Relaxed crystal structures

AgGa24B7N32 (P1), relaxed in r2SCAN:
{"group": "P1", "cell": {"a": 9.728, "b": 9.703, "c": 9.423, "alpha": 80.26, "beta": 69.02, "gamma": 118.44}, "sites": [["Ga", "1a", 0.7498, 0.6248, 0.6249], ["Ga", "1a", 0.326, 0.3705, 0.7793], ["Ga", "1a", 0.4813, 0.4853, 0.0041], ["Ga", "1a", 0.9931, 0.9909, 0.9882], ["Ga", "1a", 0.5699, 0.7439, 0.1684], ["Ga", "1a", 0.7424, 0.8551, 0.3724], ["Ga", "1a", 0.2553, 0.3718, 0.3684], ["Ga", "1a", 0.8422, 0.1167, 0.5262], ["Ga", "1a", 0.9947, 0.2337, 0.7418], ["Ga", "1a", 0.4988, 0.7491, 0.743], ["Ga", "1a", 0.082, 0.5034, 0.8986], ["Ga", "1a", 0.2384, 0.6198, 0.1207], ["Ga", "1a", 0.7652, 0.1268, 0.1141], ["Ga", "1a", 0.3455, 0.8697, 0.2785], ["Ga", "1a", 0.5016, 0.9807, 0.4873], ["Ga", "1a", 1.0179, 0.51, 0.4925], ["Ga", "1a", 0.6012, 0.2498, 0.635], ["Ga", "1a", 0.7501, 0.3599, 0.8672], ["Ga", "1a", 0.2529, 0.8704, 0.8605], ["Ga", "1a", 0.8231, 0.6273, 0.0307], ["Ga", "1a", 0.9759, 0.7223, 0.2528], ["Ga", "1a", 0.5289, 0.2647, 0.2524], ["Ga", "1a", 0.0901, 0.9853, 0.4091], ["Ga", "1a", 0.2516, 0.1091, 0.6156], ["Ag", "1a", 0.3502, 0.1235, 0.0178], ["B", "1a", 0.5691, 0.4957, 0.4143], ["B", "1a", 0.7629, 0.8499, 0.8297], ["B", "1a", 0.0877, 0.197, 0.1683], ["B", "1a", 0.3396, 0.6159, 0.5324], ["B", "1a", 0.5839, 0.9909, 0.9051], ["B", "1a", 0.8549, 0.3371, 0.2828], ["B", "1a", 0.0305, 0.7314, 0.6941], ["N", "1a", 0.1434, 0.1745, 0.7766], ["N", "1a", 0.265, 0.308, 0.0146], ["N", "1a", 0.4129, 0.3273, 0.4156], ["N", "1a", 0.5627, 0.4366, 0.6049], ["N", "1a", 0.384, 0.5574, 0.1622], ["N", "1a", 0.5348, 0.6474, 0.3944], ["N", "1a", 0.6507, 0.6992, 0.7961], ["N", "1a", 0.7938, 0.8132, 0.9709], ["N", "1a", 0.6521, 0.9302, 0.5299], ["N", "1a", 0.7877, 0.0208, 0.7619], ["N", "1a", 0.9189, 0.0673, 0.1623], ["N", "1a", 0.0726, 0.1795, 0.342], ["N", "1a", 0.9018, 0.3054, 0.9025], ["N", "1a", 0.0252, 0.4501, 0.1288], ["N", "1a", 0.1626, 0.4446, 0.5361], ["N", "1a", 0.3142, 0.5661, 0.719], ["N", "1a", 0.1427, 0.69, 0.2833], ["N", "1a", 0.349, 0.7766, 0.4708], ["N", "1a", 0.4128, 0.8266, 0.9091], ["N", "1a", 0.5739, 0.9465, 0.0857], ["N", "1a", 0.4049, 0.055, 0.6461], ["N", "1a", 0.6001, 0.1594, 0.8401], ["N", "1a", 0.6844, 0.2028, 0.2839], ["N", "1a", 0.8366, 0.3183, 0.4572], ["N", "1a", 0.6365, 0.4245, 0.0304], ["N", "1a", 0.7529, 0.5606, 0.2665], ["N", "1a", 0.9079, 0.5764, 0.6663], ["N", "1a", 0.0524, 0.6882, 0.8428], ["N", "1a", 0.8941, 0.8042, 0.4106], ["N", "1a", 0.0764, 0.901, 0.6154], ["N", "1a", 0.1097, 0.8969, 0.0351], ["N", "1a", 0.3317, 0.0593, 0.2686]]}

AgGa24B7N32 (P1), relaxed in r2SCANh:
{"group": "P1", "cell": {"a": 9.751, "b": 9.654, "c": 9.408, "alpha": 80.3, "beta": 69.28, "gamma": 118.48}, "sites": [["Ga", "1a", 0.7498, 0.6248, 0.6249], ["Ga", "1a", 0.3302, 0.3729, 0.7794], ["Ga", "1a", 0.484, 0.4871, 0.0034], ["Ga", "1a", 0.9939, 0.9914, 0.9887], ["Ga", "1a", 0.5709, 0.7452, 0.1644], ["Ga", "1a", 0.7432, 0.8562, 0.3725], ["Ga", "1a", 0.2576, 0.3731, 0.3683], ["Ga", "1a", 0.8496, 0.1166, 0.521], ["Ga", "1a", 1.0025, 0.2321, 0.7385], ["Ga", "1a", 0.5029, 0.7538, 0.7458], ["Ga", "1a", 0.0815, 0.4995, 0.8991], ["Ga", "1a", 0.2335, 0.6148, 0.1256], ["Ga", "1a", 0.7648, 0.1277, 0.1135], ["Ga", "1a", 0.338, 0.864, 0.2893], ["Ga", "1a", 0.5031, 0.9809, 0.4891], ["Ga", "1a", 1.0154, 0.505, 0.4962], ["Ga", "1a", 0.5991, 0.2464, 0.6385], ["Ga", "1a", 0.7496, 0.3581, 0.8698], ["Ga", "1a", 0.2457, 0.8665, 0.8613], ["Ga", "1a", 0.8279, 0.6322, 0.0266], ["Ga", "1a", 0.9781, 0.7231, 0.2546], ["Ga", "1a", 0.527, 0.2637, 0.253], ["Ga", "1a", 0.0872, 0.9861, 0.4119], ["Ga", "1a", 0.2517, 0.1072, 0.6171], ["Ag", "1a", 0.3355, 0.1148, 0.0273], ["B", "1a", 0.5651, 0.4923, 0.4202], ["B", "1a", 0.7771, 0.8577, 0.8183], ["B", "1a", 0.0918, 0.2002, 0.1649], ["B", "1a", 0.3356, 0.6151, 0.5367], ["B", "1a", 0.5355, 0.9836, 0.9399], ["B", "1a", 0.8534, 0.3345, 0.2854], ["B", "1a", 0.0315, 0.7271, 0.6924], ["N", "1a", 0.151, 0.1756, 0.7784], ["N", "1a", 0.268, 0.312, 0.013], ["N", "1a", 0.4125, 0.3256, 0.4173], ["N", "1a", 0.5633, 0.4363, 0.6042], ["N", "1a", 0.3838, 0.5576, 0.162], ["N", "1a", 0.5397, 0.6491, 0.3907], ["N", "1a", 0.652, 0.6981, 0.7956], ["N", "1a", 0.7936, 0.8151, 0.9718], ["N", "1a", 0.6529, 0.9306, 0.531], ["N", "1a", 0.8416, 0.0299, 0.7229], ["N", "1a", 0.9191, 0.0687, 0.1615], ["N", "1a", 0.0772, 0.1832, 0.3362], ["N", "1a", 0.9025, 0.3017, 0.8999], ["N", "1a", 0.0213, 0.4486, 0.1313], ["N", "1a", 0.1667, 0.4467, 0.5364], ["N", "1a", 0.3161, 0.5682, 0.7214], ["N", "1a", 0.1401, 0.6862, 0.2879], ["N", "1a", 0.3493, 0.7767, 0.4746], ["N", "1a", 0.4051, 0.8266, 0.9173], ["N", "1a", 0.5644, 0.9459, 0.0899], ["N", "1a", 0.4042, 0.0525, 0.6485], ["N", "1a", 0.5931, 0.1577, 0.8466], ["N", "1a", 0.6832, 0.2027, 0.2849], ["N", "1a", 0.8344, 0.3155, 0.46], ["N", "1a", 0.6385, 0.4253, 0.0319], ["N", "1a", 0.75, 0.5625, 0.2698], ["N", "1a", 0.9049, 0.5715, 0.667], ["N", "1a", 0.0508, 0.6832, 0.8421], ["N", "1a", 0.894, 0.8043, 0.4111], ["N", "1a", 0.084, 0.8988, 0.6105], ["N", "1a", 0.0986, 0.885, 0.0372], ["N", "1a", 0.3278, 0.057, 0.2738]]}

Ga24WB7N32 (P1), relaxed in r2SCAN:
{"group": "P1", "cell": {"a": 9.674, "b": 9.612, "c": 9.432, "alpha": 80.19, "beta": 69.16, "gamma": 118.22}, "sites": [["Ga", "1a", 0.7498, 0.6248, 0.6249], ["Ga", "1a", 0.3321, 0.3712, 0.7762], ["Ga", "1a", 0.4821, 0.4829, -0.0019], ["Ga", "1a", 0.9953, 0.9958, 0.9927], ["Ga", "1a", 0.5703, 0.7404, 0.1709], ["Ga", "1a", 0.7409, 0.8559, 0.373], ["Ga", "1a", 0.2527, 0.3687, 0.3715], ["Ga", "1a", 0.8371, 0.1105, 0.536], ["Ga", "1a", 0.9929, 0.2342, 0.7437], ["Ga", "1a", 0.496, 0.7453, 0.7451], ["Ga", "1a", 0.0806, 0.4948, 0.9021], ["Ga", "1a", 0.2365, 0.6066, 0.1246], ["Ga", "1a", 0.7534, 0.1191, 0.1154], ["Ga", "1a", 0.3365, 0.8626, 0.2818], ["Ga", "1a", 0.4946, 0.9743, 0.4926], ["Ga", "1a", 1.0157, 0.5094, 0.4933], ["Ga", "1a", 0.5962, 0.2504, 0.6373], ["Ga", "1a", 0.7448, 0.3598, 0.8649], ["Ga", "1a", 0.2519, 0.8716, 0.8649], ["Ga", "1a", 0.8145, 0.6211, 0.0345], ["Ga", "1a", 0.9758, 0.7288, 0.2473], ["Ga", "1a", 0.5311, 0.2659, 0.2609], ["Ga", "1a", 0.0882, 0.9874, 0.4119], ["Ga", "1a", 0.2475, 0.1071, 0.6192], ["W", "1a", 0.3577, 0.1417, 0.0309], ["B", "1a", 0.5724, 0.4978, 0.4126], ["B", "1a", 0.7619, 0.8501, 0.8335], ["B", "1a", 0.0675, 0.228, 0.169], ["B", "1a", 0.3368, 0.6144, 0.5314], ["B", "1a", 0.5731, 0.9801, 0.9138], ["B", "1a", 0.8477, 0.3155, 0.2964], ["B", "1a", 0.0305, 0.7308, 0.6976], ["N", "1a", 0.1418, 0.175, 0.7788], ["N", "1a", 0.2579, 0.2952, 0.0203], ["N", "1a", 0.4103, 0.3252, 0.4198], ["N", "1a", 0.5668, 0.4417, 0.5953], ["N", "1a", 0.388, 0.5525, 0.1622], ["N", "1a", 0.5314, 0.6463, 0.3968], ["N", "1a", 0.6525, 0.7005, 0.7968], ["N", "1a", 0.7966, 0.8147, 0.9725], ["N", "1a", 0.6478, 0.9267, 0.5345], ["N", "1a", 0.7783, 0.019, 0.771], ["N", "1a", 0.9065, 0.0662, 0.1648], ["N", "1a", 0.0648, 0.1801, 0.3506], ["N", "1a", 0.8937, 0.3025, 0.9052], ["N", "1a", 0.0334, 0.3921, 0.1453], ["N", "1a", 0.1611, 0.4444, 0.5371], ["N", "1a", 0.3116, 0.5629, 0.7211], ["N", "1a", 0.1364, 0.6818, 0.2793], ["N", "1a", 0.3389, 0.7743, 0.475], ["N", "1a", 0.4041, 0.8159, 0.9148], ["N", "1a", 0.5635, 0.9384, 0.0898], ["N", "1a", 0.4019, 0.0523, 0.6494], ["N", "1a", 0.5741, 0.1478, 0.857], ["N", "1a", 0.6828, 0.1968, 0.2883], ["N", "1a", 0.8299, 0.3132, 0.4637], ["N", "1a", 0.6278, 0.413, 0.0369], ["N", "1a", 0.7576, 0.5614, 0.2605], ["N", "1a", 0.9084, 0.576, 0.6674], ["N", "1a", 0.0484, 0.684, 0.8542], ["N", "1a", 0.8948, 0.8053, 0.4107], ["N", "1a", 0.0746, 0.8995, 0.618], ["N", "1a", 0.1451, 0.9347, 0.0315], ["N", "1a", 0.3364, 0.0683, 0.2509]]}
